Relaxed surfaces of Y6SbP4 (Cmcm)

Miller indices refer to the conventional cell with roughly a = 4.1 Å, b = 13.2 Å, c = 20.4 Å. A slab's termination, or an adsorbate's site, needn't be the most stable one. Unless it was free, the lattice is the bulk crystal's, which may come from another functional.

A (130) slab with C added as an adsorbate (CP24Sb6Y36, net moment 3.3 μB), relaxed in RPBE with the first 42 atoms held:
67
Lattice="9.0555 0 0 0 20.5518 0 0 0 24.4151" pbc="T T F"
Sb 1.517 15.414 6.283
Y 4.557 15.414 6.676
Y 8.017 13.54 6.926
Y 8.017 17.288 6.926
P 5.339 12.8 7.011
P 5.339 18.028 7.011
Y 2.638 11.963 7.544
Y 2.638 18.865 7.544
P 8.972 11.118 7.601
P 8.972 19.709 7.601
P 3.491 0.873 8.132
P 3.491 9.403 8.132
Y 6.235 10.301 8.085
Y 6.235 20.527 8.085
Y 0.784 1.602 8.612
Y 0.784 8.674 8.612
P 7.169 2.597 8.683
P 7.169 7.679 8.683
Y 4.492 3.185 9.142
Y 4.492 7.091 9.142
Y 7.881 5.138 9.427
Sb 7.861 15.414 9.409
Sb 1.92 5.138 9.497
Y 1.901 15.414 9.479
Y 5.267 13.536 9.801
Y 5.267 17.292 9.801
P 2.586 12.831 10.111
P 2.586 17.997 10.111
Y 8.946 11.935 10.41
Y 8.946 18.893 10.41
P 6.23 11.145 10.689
P 6.23 19.682 10.689
Y 3.502 0 10.958
Y 3.502 10.276 10.958
P 0.775 0.869 11.226
P 0.775 9.407 11.226
Y 7.114 1.659 11.505
Y 7.114 8.617 11.505
P 4.419 2.555 11.804
P 4.419 7.721 11.804
Y 1.738 3.26 12.114
Y 1.738 7.016 12.114
C 1.446 15.414 11.828
Y 5.073 5.138 12.536
Sb 8.179 5.138 12.465
Y 8.337 15.414 12.47
Sb 5.127 15.414 12.638
Y 2.439 13.582 12.726
Y 2.439 17.246 12.726
Y 6.19 11.913 13.319
P 8.831 12.769 13.255
P 8.831 18.059 13.255
Y 6.19 18.915 13.319
Y 0.76 0.012 13.847
Y 0.76 10.264 13.847
P 3.501 11.127 13.765
P 3.501 19.701 13.765
P 7.067 0.858 14.316
P 7.067 9.418 14.316
Y 4.355 1.668 14.379
Y 4.355 8.608 14.379
P 1.653 2.528 14.911
P 1.653 7.748 14.911
Y 8.036 3.27 14.977
Y 8.036 7.006 14.977
Y 2.442 5.138 15.252
Sb 5.486 5.138 15.683

A (130) slab with O added as an adsorbate (OP24Sb6Y36, net moment 3.4 μB), relaxed in RPBE with the first 42 atoms held:
67
Lattice="9.0555 0 0 0 20.5518 0 0 0 24.4151" pbc="T T F"
Sb 1.517 15.414 6.283
Y 4.557 15.414 6.676
Y 8.017 13.54 6.926
Y 8.017 17.288 6.926
P 5.339 12.8 7.011
P 5.339 18.028 7.011
Y 2.638 11.963 7.544
Y 2.638 18.865 7.544
P 8.972 11.118 7.601
P 8.972 19.709 7.601
P 3.491 0.873 8.132
P 3.491 9.403 8.132
Y 6.235 10.301 8.085
Y 6.235 20.527 8.085
Y 0.784 1.602 8.612
Y 0.784 8.674 8.612
P 7.169 2.597 8.683
P 7.169 7.679 8.683
Y 4.492 3.185 9.142
Y 4.492 7.091 9.142
Y 7.881 5.138 9.427
Sb 7.861 15.414 9.409
Sb 1.92 5.138 9.497
Y 1.901 15.414 9.479
Y 5.267 13.536 9.801
Y 5.267 17.292 9.801
P 2.586 12.831 10.111
P 2.586 17.997 10.111
Y 8.946 11.935 10.41
Y 8.946 18.893 10.41
P 6.23 11.145 10.689
P 6.23 19.682 10.689
Y 3.502 0 10.958
Y 3.502 10.276 10.958
P 0.775 0.869 11.226
P 0.775 9.407 11.226
Y 7.114 1.659 11.505
Y 7.114 8.617 11.505
P 4.419 2.555 11.804
P 4.419 7.721 11.804
Y 1.738 3.26 12.114
Y 1.738 7.016 12.114
Y 5.103 5.138 12.538
Sb 8.186 5.138 12.464
Y 8.122 15.414 12.492
Sb 5.025 15.414 12.674
Y 2.503 13.452 12.783
Y 2.503 17.376 12.783
P 8.88 12.879 13.226
P 8.88 17.948 13.226
Y 6.219 11.861 13.323
Y 6.218 18.966 13.322
Y 0.751 0.023 13.828
Y 0.751 10.253 13.828
P 3.509 11.139 13.785
P 3.509 19.688 13.785
P 7.09 0.864 14.325
P 7.09 9.412 14.325
Y 4.395 1.698 14.384
Y 4.395 8.578 14.384
P 1.7 2.481 14.822
P 1.7 7.794 14.822
Y 8.11 3.384 15.099
Y 8.111 6.892 15.1
Y 2.137 5.138 15.453
Sb 5.295 5.134 15.622
O 0.018 5.137 15.986
